Relaxed point defects in ZnAgInTe3 (C222)

Each is one defect in a periodic cell, named by the atoms that it adds and removes. Nearby atoms may have rearranged, and its site needn't be the most stable one. Unless it was free, the lattice is the bulk crystal's, which may come from another functional.

One Te vacancy (Ag8In8Te23Zn8, charge +2), relaxed in r2SCAN+rVV10:
47
Lattice="3.1477 9.4849 6.3431 3.1477 -9.4849 6.3431 12.5909 0 0" pbc="T T T"
Zn 6.347 -0.019 0.014
Te 4.73 -1.49 1.521
Te 7.897 1.464 1.528
Te 11.062 -1.368 1.598
In 12.613 -3.154 3.138
Zn 9.346 -0.012 3.137
In 6.322 -3.154 3.163
In 6.34 3.076 3.193
Zn 3.611 -0.385 3.556
In 12.16 3.564 3.617
Te 14.141 -1.411 4.749
Te 11.009 1.361 4.74
Te 4.617 -4.706 4.787
Te 11.003 -4.73 4.796
Te 7.904 -1.492 4.793
Te 7.893 4.753 4.796
Te 4.777 1.474 4.894
Te 14.25 4.77 4.879
Ag 6.571 -6.107 5.94
Ag 12.564 -6.347 6.349
Ag 15.718 -2.987 6.344
Ag 9.553 3.128 6.26
Ag 9.364 -3.193 6.382
Zn 6.393 -0.007 6.385
Zn 12.593 0.001 6.397
Ag 15.719 3.043 6.411
Ag 6.301 6.348 6.355
Ag 12.666 6.46 6.395
Te 14.121 -4.657 7.848
Te 10.923 -1.451 7.83
Te 7.816 -4.835 7.944
Te 4.712 -1.405 7.891
Te 14.152 1.432 7.908
Te 7.98 1.498 7.851
Te 4.731 4.713 7.855
Te 11.075 4.745 7.872
In 6.281 -3.082 9.46
In 12.515 -3.013 9.494
Zn 9.437 0.021 9.464
Zn 15.685 -0.01 9.495
In 6.326 3.062 9.455
In 12.576 3.076 9.542
Te 7.943 -1.487 11.099
Te 14.2 -1.48 11.139
Te 11.002 1.355 11.135
Te 17.209 1.508 11.068
Zn 18.533 -0.349 12.226

One Te vacancy (Ag8In8Te23Zn8, charge -2), relaxed in r2SCAN+rVV10:
47
Lattice="3.1477 9.4849 6.3431 3.1477 -9.4849 6.3431 12.5909 0 0" pbc="T T T"
Zn 0.068 0.06 0.083
Te 10.928 -1.577 1.365
Te 4.688 -1.471 1.52
Te 7.874 1.47 1.539
Te 1.521 1.568 1.7
In 6.337 -3.158 3.074
In 12.557 -3.07 3.122
Zn 9.423 -0.1 3.085
Zn 3.131 0.055 3.129
In 6.211 3.154 3.113
In 12.917 3.265 3.926
Te 4.713 -4.781 4.719
Te 14.226 -1.512 4.772
Te 7.803 -1.439 4.761
Te 10.92 1.292 4.765
Te 4.539 1.616 4.814
Te 7.87 4.726 4.795
Te 11.01 -4.697 4.851
Ag 13.335 5.777 5.603
Ag 15.079 3.506 5.76
Zn 12.562 -0.055 6.325
Zn 6.187 0.081 6.333
Ag 9.561 3.133 6.34
Ag 6.19 6.332 6.349
Zn 9.528 9.401 6.304
Ag 6.309 -6.38 6.412
Ag 9.293 -3.102 6.419
Ag 15.767 -3.139 6.433
Ag 12.684 -6.273 6.453
Te 4.48 4.637 7.738
Te 11.25 4.852 7.711
Te 14.216 1.477 7.802
Te 11.011 -1.5 7.931
Te 4.771 -1.448 7.928
Te 7.898 1.499 7.856
Te 14.398 -4.867 8.132
Te 7.658 -4.61 8.085
In 6.197 3.102 9.432
In 12.681 -3.152 9.5
Zn 15.76 -0.017 9.46
Zn 9.48 0.059 9.519
In 12.647 3.126 9.462
In 5.948 -3.172 10.126
Te 11.083 1.49 11.144
Te 14.372 -1.603 11.173
Te 7.963 -1.311 11.16
Te 17.266 1.478 11.15

One Te vacancy (Ag8In8Te23Zn8, charge +1, atomic moments summing to 0.7 μB), relaxed in r2SCAN+rVV10:
47
Lattice="3.1477 9.4849 6.3431 3.1477 -9.4849 6.3431 12.5909 0 0" pbc="T T T"
Te 4.739 -1.519 1.533
Te 10.978 -1.452 1.537
Te 7.911 1.443 1.535
In 12.613 -3.136 3.097
In 6.299 -3.192 3.214
Zn 9.353 -0.036 3.175
In 6.333 3.068 3.171
Zn 3.6 -0.401 3.556
In 11.641 4.121 4.25
Te 11.117 1.302 4.574
Te 14.128 -1.407 4.733
Te 14.383 4.633 4.72
Te 11.077 -4.773 4.772
Te 7.884 -1.514 4.802
Te 7.88 4.761 4.761
Te 4.597 -4.729 4.851
Te 4.786 1.457 4.885
Ag 6.589 -6.12 5.956
Ag 9.628 3.063 6.135
Ag 12.731 6.277 6.242
Ag 9.425 -3.222 6.296
Ag 6.291 6.361 6.324
Ag 15.721 -2.931 6.351
Zn 6.406 0 6.394
Zn 12.511 0.018 6.355
Ag 15.736 3.006 6.447
Zn 9.514 9.442 6.366
Ag 12.627 -6.305 6.472
Te 10.862 -1.422 7.81
Te 7.984 1.552 7.827
Te 4.748 4.713 7.847
Te 7.87 -4.801 7.91
Te 14.213 -4.63 7.897
Te 4.746 -1.387 7.912
Te 14.139 1.385 7.892
Te 11.05 4.721 7.903
In 12.495 -3.011 9.375
In 6.324 -3.075 9.485
Zn 15.684 -0.027 9.515
Zn 9.429 0.072 9.451
In 6.311 3.069 9.474
In 12.609 3.064 9.533
Te 14.184 -1.521 11.131
Te 7.959 -1.419 11.105
Te 11.032 1.35 11.138
Te 17.188 1.521 11.09
Zn 18.501 -0.361 12.233

One Te vacancy (Ag8In8Te23Zn8, charge -1, atomic moments summing to 0.7 μB), relaxed in r2SCAN+rVV10:
47
Lattice="3.1477 9.4849 6.3431 3.1477 -9.4849 6.3431 12.5909 0 0" pbc="T T T"
Zn 12.616 0.071 0.092
Te 10.916 -1.575 1.366
Te 4.69 -1.464 1.513
Te 7.861 1.478 1.539
Te 1.539 1.564 1.705
In 6.37 -3.119 3.053
In 12.54 -3.082 3.131
Zn 3.138 0.035 3.149
Zn 9.444 -0.047 3.085
In 6.212 3.134 3.15
In 12.931 3.298 3.828
Te 4.756 -4.764 4.692
Te 14.218 -1.526 4.778
Te 7.833 -1.414 4.768
Te 10.981 1.357 4.77
Te 4.535 1.591 4.847
Te 7.869 4.735 4.799
Te 10.983 -4.705 4.865
Ag 13.297 5.765 5.619
Ag 15.09 3.554 5.752
Zn 12.574 -0.053 6.334
Ag 9.542 3.134 6.345
Zn 9.521 9.407 6.298
Ag 6.308 -6.381 6.401
Ag 12.669 -6.287 6.444
Ag 3.188 -3.16 6.412
Ag 9.28 -3.1 6.429
Zn 6.208 0.056 6.366
Ag 6.201 6.329 6.367
Te 4.475 4.64 7.737
Te 11.265 4.842 7.69
Te 14.228 1.503 7.776
Te 11.006 -1.503 7.929
Te 7.902 1.493 7.864
Te 4.763 -1.498 7.969
Te 14.39 -4.867 8.116
Te 7.649 -4.625 8.105
In 6.213 3.122 9.43
In 12.683 -3.147 9.504
Zn 9.446 0.019 9.513
Zn 15.767 -0.003 9.46
In 12.639 3.11 9.466
In 5.971 -3.209 10.085
Te 11.047 1.462 11.129
Te 17.275 1.497 11.143
Te 14.377 -1.589 11.164
Te 7.905 -1.355 11.193

One In vacancy (Ag8In7Te24Zn8, charge -3), relaxed in r2SCAN+rVV10:
47
Lattice="3.1477 9.4849 6.3431 3.1477 -9.4849 6.3431 12.5909 0 0" pbc="T T T"
Zn 0.113 0.052 0.1
Te 10.973 -1.455 1.538
Te 4.7 -1.441 1.548
Te 7.925 1.446 1.55
Te 1.425 1.577 1.699
Zn 3.035 0.08 3.053
In 6.299 -3.109 3.17
In 12.592 -3.061 3.171
In 6.294 3.082 3.168
Zn 9.562 0.086 3.279
Te 13.977 4.567 4.538
Te 11.172 1.579 4.637
Te 11.045 -4.765 4.799
Te 4.711 -4.728 4.833
Te 14.216 -1.458 4.8
Te 7.899 -1.44 4.786
Te 4.667 1.443 4.787
Te 7.879 4.746 4.783
Zn 12.482 0.051 6.238
Ag 9.52 3.013 6.235
Ag 15.626 3.224 6.218
Ag 12.749 6.304 6.228
Ag 9.452 -3.107 6.349
Ag 6.283 6.376 6.34
Ag 6.216 -6.469 6.435
Zn 6.274 -0.004 6.353
Ag 12.701 -6.255 6.456
Ag 15.582 -3.185 6.461
Te 11.025 4.754 7.847
Te 7.855 -4.74 7.898
Te 4.705 -1.478 7.9
Te 11.005 -1.437 7.9
Te 14.196 1.44 7.851
Te 7.897 1.48 7.888
Te 4.689 4.715 7.884
Te 14.346 -4.922 8.147
In 12.674 -3.186 9.372
Zn 9.446 0.001 9.512
Zn 15.74 -0.004 9.513
In 12.609 3.094 9.474
In 6.278 3.091 9.552
In 6.216 -3.182 9.655
Te 14.185 -1.478 11.126
Te 7.889 -1.435 11.125
Te 10.99 1.479 11.136
Te 17.279 1.439 11.175
Zn 12.617 -0.002 12.668

One In vacancy (Ag8In7Te24Zn8, charge -2, atomic moments summing to 0.7 μB), relaxed in r2SCAN+rVV10:
47
Lattice="3.1477 9.4849 6.3431 3.1477 -9.4849 6.3431 12.5909 0 0" pbc="T T T"
Zn 0.094 0.056 0.097
Te 10.974 -1.468 1.526
Te 4.688 -1.433 1.546
Te 7.928 1.463 1.55
Te 1.426 1.566 1.723
Zn 3.041 0.063 3.091
In 6.298 -3.091 3.17
In 12.59 -3.071 3.17
Zn 9.551 0.067 3.246
In 6.293 3.097 3.168
Te 13.983 4.547 4.516
Te 11.173 1.567 4.609
Te 11.045 -4.767 4.809
Te 4.706 -4.724 4.837
Te 14.21 -1.471 4.812
Te 7.909 -1.432 4.791
Te 4.663 1.46 4.787
Te 7.902 4.751 4.769
Zn 12.498 0.055 6.241
Ag 9.525 3.03 6.232
Ag 15.615 3.221 6.227
Ag 12.759 6.283 6.212
Zn 9.479 -9.479 6.34
Ag 9.437 -3.123 6.349
Zn 6.265 0.005 6.34
Ag 6.301 6.36 6.339
Ag 6.213 -6.451 6.436
Ag 12.714 -6.259 6.448
Ag 15.568 -3.201 6.477
Te 11.028 4.755 7.843
Te 7.832 -4.733 7.911
Te 4.693 -1.474 7.89
Te 10.995 -1.439 7.883
Te 14.184 1.447 7.863
Te 7.919 1.463 7.864
Te 4.691 4.714 7.874
Te 14.345 -4.944 8.168
In 12.693 -3.156 9.365
Zn 9.447 -0.005 9.512
Zn 15.739 0.002 9.512
In 6.294 3.094 9.528
In 12.596 3.097 9.497
In 6.199 -3.152 9.664
Te 14.197 -1.475 11.135
Te 7.899 -1.436 11.143
Te 17.292 1.447 11.162
Te 10.973 1.465 11.159

One interstitial Te atom (Ag8In8Te25Zn8, charge -2), loosely relaxed in r2SCAN+rVV10:
49
Lattice="3.1477 9.4849 6.3431 3.1477 -9.4849 6.3431 12.5909 0 0" pbc="T T T"
Zn 12.709 -0.309 0.456
Te 7.913 1.494 1.527
Te 4.777 -1.214 1.641
Te 10.925 -1.709 1.727
Te 1.671 1.382 1.735
Zn 9.257 -0.153 3.077
In 12.648 -3.311 3.24
In 6.111 -3.084 3.241
In 6.249 3.008 3.187
In 12.552 2.992 3.293
Zn 3.114 -0.01 3.403
Te 10.735 1.312 4.638
Te 7.932 4.679 4.735
Te 10.972 -4.91 4.844
Te 4.578 -4.824 4.77
Te 7.781 -1.487 4.846
Te 14.176 4.753 4.823
Te 14.084 -1.522 4.927
Te 4.676 1.497 4.934
Ag 6.827 6.839 5.929
Ag 3.769 3.817 6.223
Ag 12.498 6.418 6.249
Zn 9.494 -9.372 6.301
Ag 6.153 -6.448 6.308
Ag 9.338 -3.253 6.253
Zn 12.221 -0.219 6.27
Ag 9.517 3.101 6.349
Ag 12.729 -6.382 6.386
Ag 3.237 -3.07 6.396
Zn 6.326 0.052 6.468
Te 13.352 1.869 7.151
Te 5.214 5.493 7.812
Te 7.805 -4.878 7.891
Te 10.807 -1.616 7.939
Te 7.904 1.545 7.929
Te 10.877 4.902 7.926
Te 14.259 -4.737 7.958
Te 4.773 -1.464 7.983
Te 16.034 2.286 8.615
In 12.462 3.095 9.417
In 6.347 -3.147 9.537
In 12.629 -3.078 9.5
Zn 9.374 0.04 9.484
In 5.963 3.054 9.471
Zn 16.185 0.048 9.852
Te 14.197 -1.32 11.047
Te 7.876 -1.398 11.118
Te 10.949 1.45 11.112
Te 17.61 1.245 11.719

One interstitial Te atom (Ag8In8Te25Zn8, charge -1, atomic moments summing to 0.6 μB), relaxed in r2SCAN+rVV10:
49
Lattice="3.1477 9.4849 6.3431 3.1477 -9.4849 6.3431 12.5909 0 0" pbc="T T T"
Zn 0.177 -0.193 0.333
Te 7.934 1.503 1.542
Te 4.745 -1.231 1.648
Te 10.972 -1.573 1.666
Te 1.672 1.462 1.702
Zn 9.291 -0.115 3.115
In 12.61 -3.192 3.229
In 6.268 3.02 3.194
In 6.094 -3.064 3.272
In 12.547 3.036 3.276
Zn 3.113 0.038 3.35
Te 4.576 -4.872 4.734
Te 10.796 1.34 4.696
Te 11 -4.83 4.836
Te 7.815 -1.49 4.841
Te 7.923 4.663 4.776
Te 14.176 4.798 4.787
Te 14.16 -1.503 4.905
Te 4.702 1.475 4.916
Ag 6.73 6.711 6.081
Ag 3.677 3.702 6.18
Ag 6.212 -6.397 6.29
Ag 9.402 -3.181 6.299
Zn 12.343 -0.21 6.262
Ag 12.555 6.406 6.324
Zn 9.502 -9.392 6.352
Ag 12.707 -6.35 6.372
Ag 3.266 -3.123 6.365
Zn 6.343 0.024 6.446
Ag 9.523 3.105 6.393
Te 13.321 2.011 7.122
Te 7.864 -4.85 7.878
Te 14.246 -4.725 7.94
Te 4.788 -1.503 7.946
Te 10.88 -1.542 7.947
Te 7.895 1.516 7.933
Te 10.864 4.938 7.943
Te 5.106 5.299 7.863
Te 15.816 2.099 8.616
In 5.939 2.972 9.442
In 6.383 -3.142 9.504
In 12.598 -3.118 9.513
Zn 9.396 0.045 9.515
In 12.424 3.183 9.487
Zn 16.073 -0.143 9.822
Te 7.916 -1.43 11.133
Te 14.16 -1.417 11.118
Te 10.984 1.445 11.134
Te 17.508 1.253 11.596

One interstitial Ag atom (Ag9In8Te24Zn8, charge +1), relaxed in r2SCAN+rVV10:
49
Lattice="3.1477 9.4849 6.3431 3.1477 -9.4849 6.3431 12.5909 0 0" pbc="T T T"
Zn 6.3 -0.026 0.017
Zn 0.105 -0.084 0.143
Te 10.952 -1.45 1.536
Te 7.897 1.49 1.485
Te 4.689 -1.426 1.584
Te 1.637 1.47 1.581
Zn 9.411 0.047 3.124
In 6.292 -3.091 3.176
In 12.591 -3.006 3.178
Zn 3.177 0.048 3.214
In 6.294 3.078 3.17
In 12.588 3.101 3.171
Te 4.729 -4.718 4.832
Te 10.896 -4.639 4.79
Te 14.234 -1.451 4.813
Te 7.904 -1.429 4.76
Te 10.955 1.465 4.76
Te 7.892 4.715 4.779
Te 14.207 4.665 4.837
Te 4.694 1.488 4.856
Ag 12.579 -6.398 6.12
Zn 12.488 -0.086 6.203
Ag 6.416 6.489 6.204
Ag 6.299 -6.384 6.315
Zn 6.295 -0.023 6.324
Ag 12.627 6.354 6.286
Ag 15.711 -3.132 6.408
Ag 9.446 3.104 6.358
Ag 9.328 -2.996 6.485
Ag 15.752 3.091 6.559
Te 14.118 -4.819 7.847
Te 7.843 -4.77 7.905
Te 4.702 -1.472 7.885
Te 11.017 -1.442 7.919
Te 14.077 1.348 7.904
Te 7.916 1.417 7.862
Te 11.005 4.772 7.855
Te 4.838 4.852 7.895
In 6.267 -3.127 9.533
In 12.62 -3.126 9.497
Zn 15.739 -0.069 9.516
Zn 9.441 0.001 9.515
In 6.412 3.081 9.519
In 12.47 3.079 9.507
Ag 15.743 3.12 9.517
Te 14.19 -1.476 11.145
Te 7.872 -1.444 11.116
Te 17.403 1.344 11.125
Te 10.972 1.409 11.164

Te in place of one Ag atom (Ag7In8Te25Zn8, charge +3), loosely relaxed in r2SCAN+rVV10:
48
Lattice="3.1477 9.4849 6.3431 3.1477 -9.4849 6.3431 12.5909 0 0" pbc="T T T"
Te 4.687 -1.435 1.484
Te 10.974 -1.448 1.538
Te 1.587 1.397 1.561
Te 7.901 1.467 1.551
In 12.531 -3.14 3.117
In 6.396 -2.957 3.062
Zn 9.461 0.024 3.138
Zn 3.276 0.057 3.115
In 6.303 3.121 3.145
In 12.687 3.044 3.244
Te 4.911 -4.882 4.647
Te 14.107 -1.321 4.738
Te 11.015 -4.727 4.812
Te 7.961 -1.436 4.779
Te 11.021 1.418 4.796
Te 4.69 1.507 4.784
Te 7.918 4.689 4.803
Te 14.133 4.792 4.826
Ag 12.55 -6.452 6.238
Zn 6.355 0.061 6.186
Zn 9.446 -9.431 6.337
Te 3.155 -3.249 6.35
Ag 9.44 -3.114 6.339
Ag 9.432 3.005 6.335
Ag 3.144 3.157 6.332
Ag 6.337 6.365 6.272
Zn 3.147 9.433 6.341
Ag 6.325 -6.448 6.434
Ag 12.545 6.366 6.416
Zn 12.537 0.062 6.493
Te 7.867 -4.728 7.867
Te 10.927 -1.436 7.893
Te 4.784 -1.32 7.941
Te 7.856 1.422 7.896
Te 14.194 1.513 7.897
Te 10.954 4.687 7.872
Te 4.742 4.79 7.852
Te 13.972 -4.881 8.017
In 6.183 3.045 9.438
Zn 9.428 0.021 9.539
In 12.574 3.124 9.533
In 6.356 -3.142 9.567
In 12.488 -2.963 9.612
Zn 15.606 0.06 9.564
Te 7.914 -1.447 11.144
Te 17.293 1.393 11.123
Te 10.982 1.465 11.13
Te 14.198 -1.442 11.189

Te in place of one Ag atom (Ag7In8Te25Zn8, charge +1), loosely relaxed in r2SCAN+rVV10:
48
Lattice="3.1477 9.4849 6.3431 3.1477 -9.4849 6.3431 12.5909 0 0" pbc="T T T"
Te 4.786 -1.491 1.476
Te 11.056 -1.45 1.533
Te 7.933 1.445 1.53
Te 1.689 1.45 1.467
Zn 3.322 0.026 3.009
In 6.344 -3.196 3.103
In 12.608 -3.18 3.119
Zn 9.487 -0.016 3.136
In 6.338 3.105 3.137
In 12.729 2.934 3.247
Te 14.139 -1.28 4.615
Te 4.615 -4.616 4.727
Te 7.943 -1.511 4.703
Te 4.707 1.458 4.736
Te 10.964 -4.695 4.779
Te 10.965 1.428 4.824
Te 14.162 4.754 4.795
Te 7.753 4.753 4.894
Ag 6.213 -6.3 6.125
Zn 6.374 -0.002 6.13
Ag 12.525 -6.368 6.221
Ag 3.129 3.075 6.295
Ag 9.367 3.078 6.325
Ag 9.393 -3.095 6.397
Zn 12.556 0.002 6.397
Ag 6.188 6.436 6.423
Ag 12.616 6.411 6.371
Te 15.132 -2.654 7.025
Te 7.844 -4.829 7.817
Te 7.9 1.344 7.844
Te 11.047 4.678 7.792
Te 11.017 -1.513 7.904
Te 14.21 1.434 7.887
Te 4.723 4.653 7.87
Te 4.851 -1.275 8.01
Te 13.936 -5.028 8.193
In 6.389 -3.193 9.521
Zn 9.491 -0.035 9.491
In 6.412 3.071 9.47
In 12.596 3.084 9.484
Zn 15.746 0.122 9.606
In 12.527 -3.068 9.682
Te 7.902 -1.441 11.103
Te 10.996 1.45 11.111
Te 14.248 -1.42 11.154
Te 17.361 1.52 11.165
Zn 6.324 0.002 12.671
Zn 12.623 0.029 12.658

Te in place of one In atom (Ag8In7Te25Zn8, charge +1), loosely relaxed in r2SCAN+rVV10:
48
Lattice="3.1477 9.4849 6.3431 3.1477 -9.4849 6.3431 12.5909 0 0" pbc="T T T"
Te 1.706 1.353 1.431
Te 4.709 -1.454 1.535
Te 7.894 1.459 1.537
Te 11.009 -1.428 1.557
Zn 9.38 -0.045 3.138
In 6.296 -3.096 3.165
In 12.594 -3.096 3.173
Zn 3.204 -0.032 3.189
Te 12.593 3.037 3.183
In 6.296 3.09 3.17
Te 4.721 -4.746 4.781
Te 11.006 -4.723 4.801
Te 7.878 -1.456 4.799
Te 14.178 -1.422 4.781
Te 4.698 1.457 4.798
Te 7.884 4.719 4.799
Te 10.884 1.335 4.899
Te 14.246 4.842 4.901
Ag 6.327 -6.369 6.276
Ag 12.575 -6.374 6.311
Ag 3.168 -3.067 6.278
Ag 9.42 -3.096 6.349
Zn 6.284 -0.003 6.342
Ag 6.323 6.377 6.331
Zn 12.616 -0.038 6.41
Ag 3.17 3.106 6.371
Ag 9.424 3.101 6.398
Ag 12.576 6.417 6.401
Te 14.1 -4.646 7.781
Te 7.863 -4.758 7.883
Te 10.971 -1.462 7.903
Te 4.683 -1.448 7.888
Te 7.883 1.429 7.906
Te 14.198 1.455 7.901
Te 11.021 4.737 7.893
Te 4.735 4.761 7.886
In 6.33 -3.062 9.478
Zn 9.443 0.006 9.515
Zn 15.741 0.002 9.512
In 6.287 3.093 9.507
In 12.602 3.097 9.519
In 12.566 -3.068 9.551
Te 7.919 -1.458 11.137
Te 14.208 -1.448 11.139
Te 11.007 1.431 11.118
Te 17.28 1.455 11.125
Zn 6.269 -0.031 12.622
Zn 12.603 -0.003 12.681

Ag in place of one Te atom (Ag9In8Te23Zn8, charge +1), relaxed in r2SCAN+rVV10:
48
Lattice="3.1477 9.4849 6.3431 3.1477 -9.4849 6.3431 12.5909 0 0" pbc="T T T"
Te 4.703 -1.449 1.512
Te 11.049 -1.428 1.502
Te 7.884 1.455 1.51
Te 1.581 1.509 1.579
In 6.316 -3.077 3.128
Zn 3.117 -0.004 3.108
Zn 9.463 0.036 3.114
In 6.289 3.117 3.125
In 12.568 -3.081 3.206
In 12.755 3.229 3.353
Te 4.675 1.444 4.735
Te 4.748 -4.746 4.753
Te 11.003 -4.737 4.839
Te 14.225 -1.47 4.788
Te 7.915 -1.423 4.756
Te 11.022 1.463 4.76
Te 7.874 4.743 4.765
Ag 14.212 4.73 5.128
Ag 6.318 -6.394 6.329
Ag 12.628 -6.379 6.348
Zn 6.294 -0.002 6.314
Zn 12.554 -0.048 6.279
Ag 9.411 3.055 6.282
Ag 6.313 6.43 6.263
Ag 3.169 -3.137 6.353
Ag 9.366 -3.105 6.353
Ag 3.28 2.94 6.522
Ag 12.49 6.481 6.474
Te 11.02 4.675 7.835
Te 4.696 4.826 7.828
Te 14.247 -4.797 7.934
Te 7.775 -4.705 7.938
Te 4.732 -1.496 7.899
Te 10.982 -1.48 7.864
Te 7.881 1.446 7.865
Te 14.108 1.421 7.874
Zn 15.783 0.002 9.441
In 12.613 -3.128 9.457
Zn 9.449 -0.009 9.463
In 6.287 3.131 9.459
In 12.589 3.094 9.552
In 6.147 -3.194 9.675
Te 14.242 -1.474 11.064
Te 7.86 -1.436 11.101
Te 10.984 1.406 11.124
Te 17.283 1.482 11.083
Zn 12.62 -0.041 12.646
Zn 6.326 0.068 12.63

Ag in place of one Te atom (Ag9In8Te23Zn8, charge -1), relaxed in r2SCAN+rVV10:
48
Lattice="3.1477 9.4849 6.3431 3.1477 -9.4849 6.3431 12.5909 0 0" pbc="T T T"
Te 4.709 -1.466 1.473
Te 11.078 -1.413 1.45
Te 7.882 1.464 1.478
Te 1.544 1.561 1.642
In 6.241 3.152 3.045
In 6.256 -3.159 3.099
In 12.6 -3.064 3.145
Zn 9.372 -0.082 3.057
Zn 3.121 0.007 3.054
In 12.779 3.132 3.74
Te 4.676 -4.783 4.743
Te 7.855 -1.518 4.708
Te 10.872 1.243 4.738
Te 4.706 1.431 4.684
Te 7.868 4.713 4.732
Te 11.06 -4.709 4.809
Te 14.257 -1.486 4.765
Ag 14.206 4.789 5.245
Zn 12.527 -0.106 6.246
Ag 9.446 3.036 6.213
Ag 6.296 6.412 6.207
Zn 3.283 -9.359 6.296
Zn 6.278 -0.034 6.287
Ag 6.299 -6.337 6.398
Ag 12.68 -6.311 6.394
Ag 9.361 -3.133 6.351
Ag 15.744 -3.134 6.42
Ag 3.256 2.869 6.469
Ag 12.431 6.564 6.486
Te 7.874 1.463 7.822
Te 11.025 4.666 7.79
Te 4.68 4.788 7.769
Te 4.778 -1.476 7.893
Te 10.991 -1.501 7.876
Te 14.095 1.369 7.864
Te 14.34 -4.871 8.037
Te 7.728 -4.609 7.997
In 12.636 -3.184 9.415
Zn 15.804 -0.014 9.416
Zn 9.526 0.102 9.444
In 6.244 3.085 9.429
In 12.649 3.132 9.508
In 6.117 -3.08 9.976
Te 14.197 -1.451 11.032
Te 8.031 -1.256 11.086
Te 11.019 1.538 11.126
Te 17.268 1.469 11.1
Zn 12.601 0.005 12.61

Ag in place of one Te atom (Ag9In8Te23Zn8, charge -3), loosely relaxed in r2SCAN+rVV10:
48
Lattice="3.1477 9.4849 6.3431 3.1477 -9.4849 6.3431 12.5909 0 0" pbc="T T T"
Te 4.696 -1.639 1.447
Te 11.022 -1.201 1.521
Te 7.82 1.514 1.51
Te 1.625 1.475 1.63
In 12.481 -3.081 3.012
Zn 3.173 -0.112 3.031
In 6.218 3.214 3.118
In 6.341 -3.154 3.208
Zn 9.419 0.132 3.152
In 13.204 3.171 3.818
Te 14.233 -1.623 4.701
Te 7.971 -1.449 4.729
Te 4.742 1.361 4.667
Te 11.102 -4.757 4.838
Te 11.071 1.395 4.755
Te 7.874 4.731 4.824
Te 4.87 -4.76 4.866
Ag 14.38 5.053 5.417
Ag 15.22 2.534 5.901
Zn 12.514 -0.215 6.235
Zn 6.41 0.031 6.327
Ag 9.487 3.016 6.266
Ag 6.046 6.258 6.295
Zn 9.441 9.428 6.313
Ag 9.335 -3.238 6.359
Ag 15.747 -3.226 6.423
Ag 6.413 -6.404 6.453
Ag 12.783 -6.343 6.479
Ag 12.432 6.656 6.644
Te 3.885 4.775 7.259
Te 4.693 -1.334 7.764
Te 11.091 4.664 7.845
Te 11.003 -1.616 7.876
Te 7.945 1.455 7.882
Te 14.074 1.206 7.95
Te 7.675 -4.584 8.089
Te 14.462 -4.937 8.178
In 6.145 3.536 9.129
Zn 9.534 0.049 9.406
In 12.698 -3.229 9.455
Zn 15.899 0.043 9.545
In 12.704 3.078 9.524
In 5.902 -2.903 9.842
Te 14.231 -1.468 11.085
Te 8.014 -1.288 11.051
Te 11.05 1.472 11.121
Te 17.375 1.574 11.069
Zn 6.425 0.165 12.561

Ag in place of one Zn atom (Ag9In8Te24Zn7, charge -1), relaxed in r2SCAN+rVV10:
48
Lattice="3.1477 9.4849 6.3431 3.1477 -9.4849 6.3431 12.5909 0 0" pbc="T T T"
Te 4.757 -1.481 1.464
Te 7.899 1.438 1.545
Te 1.53 1.509 1.464
Te 10.984 -1.452 1.554
In 6.308 -3.069 3.109
In 12.571 3.072 3.141
In 12.576 -3.073 3.23
Ag 3.14 0.019 3.164
Zn 9.444 0 3.171
In 6.31 3.068 3.202
Te 10.982 -4.766 4.799
Te 4.734 -4.699 4.763
Te 7.902 -1.453 4.786
Te 10.987 1.438 4.797
Te 7.89 4.745 4.789
Te 14.158 4.717 4.777
Te 14.126 -1.485 4.874
Te 4.76 1.498 4.872
Zn 15.692 -9.445 6.34
Ag 12.582 -6.383 6.334
Ag 6.284 -6.345 6.306
Zn 6.34 0.038 6.345
Ag 9.448 3.101 6.341
Ag 6.3 6.369 6.323
Ag 12.607 6.375 6.333
Zn 9.491 9.434 6.32
Ag 9.426 -3.11 6.35
Ag 15.729 -3.121 6.358
Zn 12.543 -0.052 6.364
Ag 15.749 3.134 6.367
Te 7.874 -4.768 7.907
Te 14.136 -4.74 7.895
Te 4.731 -1.457 7.857
Te 10.933 -1.448 7.937
Te 14.176 1.436 7.863
Te 7.919 1.462 7.933
Te 11.044 4.72 7.881
Te 4.707 4.785 7.915
Zn 15.763 -0.001 9.449
In 6.295 -3.105 9.513
In 12.587 -3.075 9.515
In 6.295 3.125 9.512
In 12.587 3.056 9.512
Zn 9.417 -0.001 9.578
Te 14.248 -1.449 11.09
Te 17.261 1.461 11.091
Te 7.857 -1.454 11.167
Te 11.002 1.435 11.164

Ag in place of one In atom (Ag9In7Te24Zn8, charge -2), relaxed in r2SCAN+rVV10:
48
Lattice="3.1477 9.4849 6.3431 3.1477 -9.4849 6.3431 12.5909 0 0" pbc="T T T"
Zn 0.075 0.01 0.044
Te 4.715 -1.462 1.537
Te 1.587 1.469 1.548
Te 10.989 -1.422 1.565
Te 7.906 1.433 1.555
Zn 3.105 0.036 3.083
In 6.296 -3.113 3.172
In 12.594 -3.067 3.172
Zn 9.49 0.036 3.249
In 6.297 3.084 3.169
Ag 12.601 3.055 3.173
Te 11.021 -4.75 4.778
Te 4.72 -4.735 4.825
Te 7.882 -1.463 4.799
Te 14.206 -1.424 4.774
Te 4.689 1.431 4.78
Te 11.008 1.467 4.787
Te 7.869 4.741 4.794
Te 14.129 4.728 4.765
Ag 9.454 -3.103 6.347
Zn 12.522 0.008 6.29
Ag 3.134 3.146 6.292
Ag 9.448 3.068 6.321
Ag 6.285 6.382 6.338
Ag 12.648 6.394 6.328
Ag 6.295 -6.416 6.351
Ag 12.608 -6.334 6.381
Ag 15.677 -3.096 6.369
Zn 6.284 -0.007 6.353
Te 14.203 -4.766 7.927
Te 7.868 -4.744 7.89
Te 4.709 -1.466 7.903
Te 10.984 -1.441 7.907
Te 14.202 1.429 7.854
Te 7.872 1.465 7.913
Te 4.718 4.731 7.904
Te 11.016 4.747 7.862
In 12.621 -3.142 9.44
Zn 9.445 0.007 9.511
Zn 15.741 -0.006 9.511
In 12.615 3.092 9.464
In 6.269 -3.143 9.589
In 6.276 3.089 9.562
Te 14.183 -1.466 11.123
Te 7.909 -1.442 11.116
Te 11.017 1.465 11.109
Te 17.275 1.427 11.17
Zn 12.608 -0.006 12.667
